Relaxed surfaces of Tb3Se4 (I-43d)

Miller indices refer to the conventional cell with roughly a = 8.7 Å. A slab's termination, or an adsorbate's site, needn't be the most stable one. Unless it was free, the lattice is the bulk crystal's, which may come from another functional.

A (211) slab (24 Se and 18 Tb atoms), relaxed in r2SCAN+rVV10 with the first 18 atoms held:
42
Lattice="7.4878 0 0 0 12.2275 0 0 0 25.728" pbc="T T F"
Se 3.385 0 10.978
Se 7.129 6.114 10.978
Se 4.633 8.291 11.22
Se 0.889 10.05 11.22
Se 2.325 3.057 11.728
Se 6.069 3.057 11.728
Tb 0.624 0.764 12.169
Tb 4.368 5.35 12.169
Se 2.137 6.993 12.985
Se 5.881 11.348 12.985
Tb 6.864 8.406 13.051
Tb 3.12 9.935 13.051
Tb 4.368 1.528 13.493
Tb 0.624 4.585 13.493
Se 2.137 0 14.508
Se 5.881 6.114 14.508
Se 7.129 2.177 14.75
Se 3.385 3.937 14.75
Se 2.474 1.742 7.742
Se 6.218 4.372 7.742
Se 7.422 8.97 8.183
Se 3.678 9.371 8.183
Tb 5.558 6.933 8.741
Tb 1.814 11.408 8.741
Tb 4.497 2.717 9.339
Tb 0.754 3.397 9.339
Se 6.922 0.778 9.357
Se 3.178 5.335 9.357
Tb 1.954 7.77 9.984
Tb 5.698 10.571 9.984
Se 1.09 9.137 15.513
Se 4.834 9.205 15.513
Tb 3.112 6.76 15.71
Tb 6.856 11.581 15.71
Tb 1.895 2.236 16.486
Tb 5.639 3.877 16.486
Se 4.592 1.101 16.802
Se 0.848 5.012 16.802
Tb 6.722 7.352 16.81
Tb 2.978 10.989 16.81
Se 0.862 0.094 18.001
Se 4.605 6.019 18.001

A (211) slab (24 Se and 18 Tb atoms), relaxed in r2SCAN+rVV10 with the first 16 atoms held:
42
Lattice="7.4878 0 0 0 12.2275 0 0 0 25.9693" pbc="T T F"
Se 4.633 8.291 11.22
Se 0.889 10.05 11.22
Se 2.325 3.057 11.728
Se 6.069 3.057 11.728
Tb 0.624 0.764 12.169
Tb 4.368 5.35 12.169
Se 2.137 6.993 12.985
Se 5.881 11.348 12.985
Tb 6.864 8.406 13.051
Tb 3.12 9.935 13.051
Tb 4.368 1.528 13.493
Tb 0.624 4.585 13.493
Se 2.137 0 14.508
Se 5.881 6.114 14.508
Se 7.129 2.177 14.75
Se 3.385 3.937 14.75
Se 6.135 4.31 7.73
Se 3.744 9.265 8.14
Se 7.43 8.926 8.176
Tb 5.497 6.906 8.737
Tb 1.779 11.108 8.782
Se 7.173 0.827 9.305
Se 3.117 5.283 9.294
Tb 4.432 2.737 9.475
Tb 0.589 3.706 9.579
Tb 5.726 10.612 9.921
Tb 1.972 7.699 10.027
Se 3.46 0.086 10.718
Se 7.128 6.123 10.961
Se 0.906 9.296 15.167
Se 4.792 9.26 15.658
Tb 6.665 11.704 15.733
Tb 3.109 6.778 16.02
Tb 1.891 2.164 16.463
Tb 5.633 3.873 16.475
Se 0.855 4.914 16.691
Se 4.492 1.052 16.828
Tb 6.997 7.412 16.922
Tb 2.613 10.61 16.981
Se 0.718 0.136 17.995
Se 4.864 5.985 18.063
Se 1.878 8.221 18.229

A (110) slab (16 Se and 12 Tb atoms), relaxed in r2SCAN+rVV10 with the first 11 atoms held:
28
Lattice="7.4878 0 0 -2.4959 7.0595 0 0 0 26.9587" pbc="T T F"
Se -0.359 4.787 11.396
Tb 3.12 0.441 11.511
Se 4.633 2.781 12.275
Se 3.385 6.31 12.275
Tb 1.872 3.971 13.04
Se 0.889 1.257 13.155
Tb -1.872 5.295 13.804
Se 0.889 6.552 14.452
Tb 5.616 1.324 14.568
Se -0.171 3.53 15.332
Se 3.573 3.53 15.332
Se 2.302 6 7.136
Tb 3.778 1.24 8.304
Se 5.593 3.294 8.371
Tb 0.251 4.969 8.681
Se 1.042 0.155 9.005
Tb 3.803 5.449 9.478
Se 2.141 3.137 10.018
Tb -0.616 1.917 10.686
Se 4.719 6.58 16.091
Tb 1.991 1.315 16.311
Tb 1.747 5.2 17.099
Se 4.659 1.196 17.526
Tb 5.58 3.948 17.583
Se 0.663 2.789 18.497
Se -0.433 6.266 18.475
Tb 7.006 0.285 18.77
Se 3.525 4.831 19.267

A (100) slab (24 Se and 18 Tb atoms), relaxed in r2SCAN+rVV10 with the first 16 atoms held:
42
Lattice="8.6461 0 0 0 8.6461 0 0 0 28.3492" pbc="T T F"
Se 1.54 5.863 12.013
Se 7.107 7.107 12.013
Tb 4.323 6.485 12.472
Se 3.701 0.622 12.931
Se 4.945 3.701 12.931
Tb 6.485 1.081 13.553
Tb 2.162 3.242 13.553
Se 0.622 0.622 14.175
Se 8.024 3.701 14.175
Tb 0 6.485 14.633
Se 2.784 5.863 15.092
Se 5.863 7.107 15.092
Tb 3.242 0 15.714
Tb 5.404 4.323 15.714
Se 5.863 1.54 16.336
Se 2.784 2.784 16.336
Se 2.87 3.203 7.799
Tb 0.397 2.3 8.479
Se 0.446 8.131 8.493
Se 8.052 4.895 8.576
Tb 2.13 5.707 9.184
Tb 6.503 7.306 9.352
Se 3.708 8.111 9.731
Se 4.897 5.022 9.932
Tb 4.112 2.278 10.255
Se 6.87 1.536 10.5
Se 1.394 2.726 10.988
Tb 7.476 4.257 11.344
Tb 0.995 8.609 11.35
Tb 8.598 2.095 16.49
Se 0.583 8.033 17.13
Se 8.197 4.884 17.16
Tb 6.634 7.334 18.225
Tb 2.147 5.626 18.292
Tb 4.373 2.206 18.695
Se 5.116 4.924 18.667
Se 3.668 8.097 18.657
Tb 1.045 0.452 19.628
Se 6.969 1.302 19.667
Tb 7.824 4.005 19.708
Se 1.933 3.163 19.947
Se 0.076 6.561 20.341

A (111) slab (40 Se and 30 Tb atoms), relaxed in r2SCAN+rVV10 with the first 28 atoms held:
70
Lattice="12.2275 0 0 6.1137 10.5893 0 0 0 29.2961" pbc="T T F"
Tb 6.878 1.324 12.417
Tb 3.821 3.971 12.417
Tb 7.642 5.295 12.417
Se 13.107 3.022 12.682
Se 8.291 8.317 12.682
Se 15.284 9.84 12.682
Se 12.227 7.06 12.87
Tb 2.293 0.441 13.665
Tb 10.699 1.765 13.665
Tb 5.35 8.383 13.665
Se 10.05 4.787 13.93
Se 15.284 6.31 13.93
Se 11.348 10.081 13.93
Se 6.114 3.53 14.118
Tb 12.992 4.853 14.913
Tb 9.935 7.501 14.913
Tb 13.756 8.824 14.913
Se 8.291 1.257 15.178
Se 3.057 2.781 15.178
Se 6.993 6.552 15.178
Se 0 0 15.366
Tb 5.35 1.324 16.161
Tb 8.406 3.971 16.161
Tb 4.585 5.295 16.161
Se 11.348 3.022 16.426
Se 16.164 8.317 16.426
Se 9.171 9.84 16.426
Se 12.227 7.06 16.614
Se 7.936 1.553 7.685
Se 3.491 2.94 7.685
Se 6.914 6.096 7.685
Tb 5.355 1.257 8.79
Tb 8.461 4.009 8.79
Tb 4.525 5.323 8.79
Se 11.302 2.883 8.868
Se 16.307 8.347 8.868
Se 9.073 9.949 8.868
Tb 9.676 0.424 9.729
Tb 1.643 1.998 9.729
Tb 7.022 8.168 9.729
Se 14.246 4.962 10.204
Se 9.402 6.36 10.204
Se 13.034 9.856 10.204
Se 6.114 3.53 10.409
Tb 11.421 4.698 11.2
Tb 14.676 7.542 11.2
Tb 10.585 8.938 11.2
Se 0 0 11.341
Se 3.914 1.299 11.469
Se 9.146 2.74 11.469
Se 5.282 6.551 11.469
Tb 10.029 0.613 17.454
Tb 1.63 1.597 17.454
Tb 6.682 8.379 17.454
Se 6.114 3.53 17.751
Se 14.2 4.495 17.985
Se 9.021 6.634 17.985
Se 13.462 10.05 17.985
Tb 11.293 5.044 18.508
Tb 14.44 7.258 18.508
Tb 10.95 8.877 18.508
Se 0 0 19.074
Se 4.046 1.028 19.144
Se 9.314 2.99 19.144
Se 4.981 6.572 19.144
Tb 6.839 1.662 19.692
Tb 4.134 3.835 19.692
Tb 7.369 5.092 19.692
Se 12.227 7.06 20.256
Se 6.114 3.53 21.647

A (332) slab (48 Se and 36 Tb atoms), relaxed in r2SCAN+rVV10 with the first 32 atoms held:
84
Lattice="12.2275 0 0 0 14.338 0 0 0 27.7663" pbc="T T F"
Se 9.171 4.848 12.033
Se 3.057 12.017 12.033
Se 3.937 3.348 12.298
Se 8.291 10.517 12.298
Tb 4.585 0.326 12.564
Tb 7.642 7.495 12.564
Se 0 2.143 12.703
Se 0 9.312 12.703
Tb 3.821 6.191 12.794
Tb 8.406 13.36 12.794
Se 0.88 5.303 13.22
Se 11.348 12.472 13.22
Tb 6.878 3.584 13.255
Tb 5.35 10.753 13.255
Se 9.171 1.589 13.877
Se 3.057 8.758 13.877
Se 2.177 0.089 14.142
Se 10.05 7.258 14.142
Tb 10.699 4.236 14.407
Tb 1.528 11.405 14.407
Se 6.114 6.053 14.546
Se 6.114 13.222 14.546
Tb 2.293 2.933 14.637
Tb 9.935 10.102 14.637
Tb 11.463 0.326 15.098
Se 5.234 2.044 15.063
Tb 0.764 7.495 15.098
Se 6.993 9.213 15.063
Se 3.057 5.5 15.72
Se 9.171 12.669 15.72
Se 8.291 3.999 15.985
Se 3.937 11.168 15.985
Se 5.335 0.128 7.741
Se 6.892 7.297 7.741
Se 3.441 4.294 8.32
Se 8.786 11.463 8.32
Se 8.099 2.716 8.553
Se 4.128 9.885 8.553
Tb 4.512 6.803 9.016
Tb 7.716 13.972 9.016
Tb 8.471 5.461 9.218
Tb 3.757 12.63 9.218
Tb 5.254 2.515 9.384
Tb 6.974 9.684 9.384
Se 11.34 4.484 9.493
Se 0.888 11.653 9.493
Se 2.874 0.929 10.181
Se 9.354 8.098 10.181
Se 1.982 6.815 10.406
Se 10.245 13.984 10.406
Tb 1.683 3.88 10.558
Tb 10.544 11.049 10.558
Tb 9.858 2.355 10.924
Se 6.127 5.317 10.86
Tb 2.369 9.524 10.924
Se 6.1 12.486 10.86
Se 6.984 1.339 11.436
Se 5.244 8.508 11.436
Tb 11.416 6.702 11.461
Tb 0.811 13.871 11.461
Tb 7.727 0.862 16.304
Se 0.011 2.871 16.301
Tb 4.5 8.031 16.304
Se 12.217 10.04 16.301
Tb 8.331 6.992 16.498
Tb 3.896 14.161 16.498
Tb 5.433 4.315 16.804
Tb 6.794 11.484 16.804
Se 11.111 6.066 17.12
Se 1.116 13.235 17.12
Se 3.211 2.5 17.785
Se 9.017 9.669 17.785
Tb 1.372 4.928 17.915
Tb 10.855 12.097 17.915
Se 10.147 0.628 18.045
Se 2.081 7.797 18.045
Tb 10.201 3.47 18.105
Tb 2.027 10.639 18.105
Se 6.111 6.625 18.181
Se 6.117 13.794 18.181
Tb 0.717 1.344 18.518
Tb 11.511 8.513 18.518
Se 0.018 3.611 20.004
Se 12.209 10.78 20.004

A (321) slab (40 Se and 30 Tb atoms), relaxed in r2SCAN+rVV10 with the first 29 atoms held:
70
Lattice="7.4878 0 0 -2.4959 18.6777 0 0 0 28.2638" pbc="T T F"
Tb 0.624 13.842 11.777
Se 4.633 5.903 11.979
Se 3.385 15.242 11.979
Se 0.889 7.63 12.312
Tb 4.368 2.835 12.355
Se 3.385 9.814 12.486
Tb 1.872 17.51 12.933
Tb 0.624 1.834 13.511
Se 2.137 4.295 13.467
Se -0.359 15.818 13.641
Tb -0.624 5.67 13.799
Tb 0.624 10.339 13.799
Se -1.419 12.674 13.799
Se 2.325 12.674 13.799
Tb 3.12 7.171 14.088
Se 5.881 8.571 14.29
Se 4.633 17.91 14.29
Se 3.385 0.96 14.622
Tb 4.368 14.842 14.666
Se 5.881 3.143 14.797
Tb 4.368 10.84 15.244
Tb 0.624 13.842 15.821
Se 2.137 16.302 15.778
Se 2.137 9.147 15.952
Tb 3.12 3.669 16.11
Se 1.077 6.004 16.11
Se 4.821 6.004 16.11
Tb -0.624 17.677 16.11
Tb 5.616 0.5 16.399
Se 6.126 2.676 7.859
Se 4.553 17.723 8.722
Se -0.063 7.163 9.105
Se 3.676 7.549 9.178
Tb 3.348 15.213 9.234
Tb 4.535 0.7 9.323
Tb 5.499 5.049 9.293
Tb 0.573 1.751 9.581
Se 3.117 3.301 9.553
Se 2.316 12.506 9.633
Se -1.564 14.251 9.96
Se 1.012 16.591 10.034
Tb 1.774 9.401 10.15
Tb 1.974 5.615 10.643
Tb 5.705 8.377 11.147
Se -0.502 10.893 11.077
Tb -1.691 16.92 11.239
Se -0.348 3.868 11.321
Se 2.384 0.646 11.505
Tb 4.4 12.402 11.52
Se 6.114 0.706 11.57
Se 0.831 1.854 16.491
Se -0.378 11.198 16.547
Se 3.384 12.994 16.897
Tb -0.721 8.303 17.047
Se -1.591 15.102 16.981
Tb 6.856 4.134 17.354
Tb 2.826 7.118 18.041
Se 4.827 2.512 18.272
Tb 1.893 10.907 18.253
Se 4.523 9.686 18.357
Tb 3.105 15.565 18.413
Se 4.94 17.979 18.516
Tb 5.615 12.522 18.578
Se 1.194 17.772 18.717
Tb 2.245 1.518 18.813
Se 1.875 4.358 18.903
Se 0.821 13.61 19.07
Se 0.849 8.56 19.369
Tb -0.791 15.934 19.472
Se 4.613 14.354 20.462
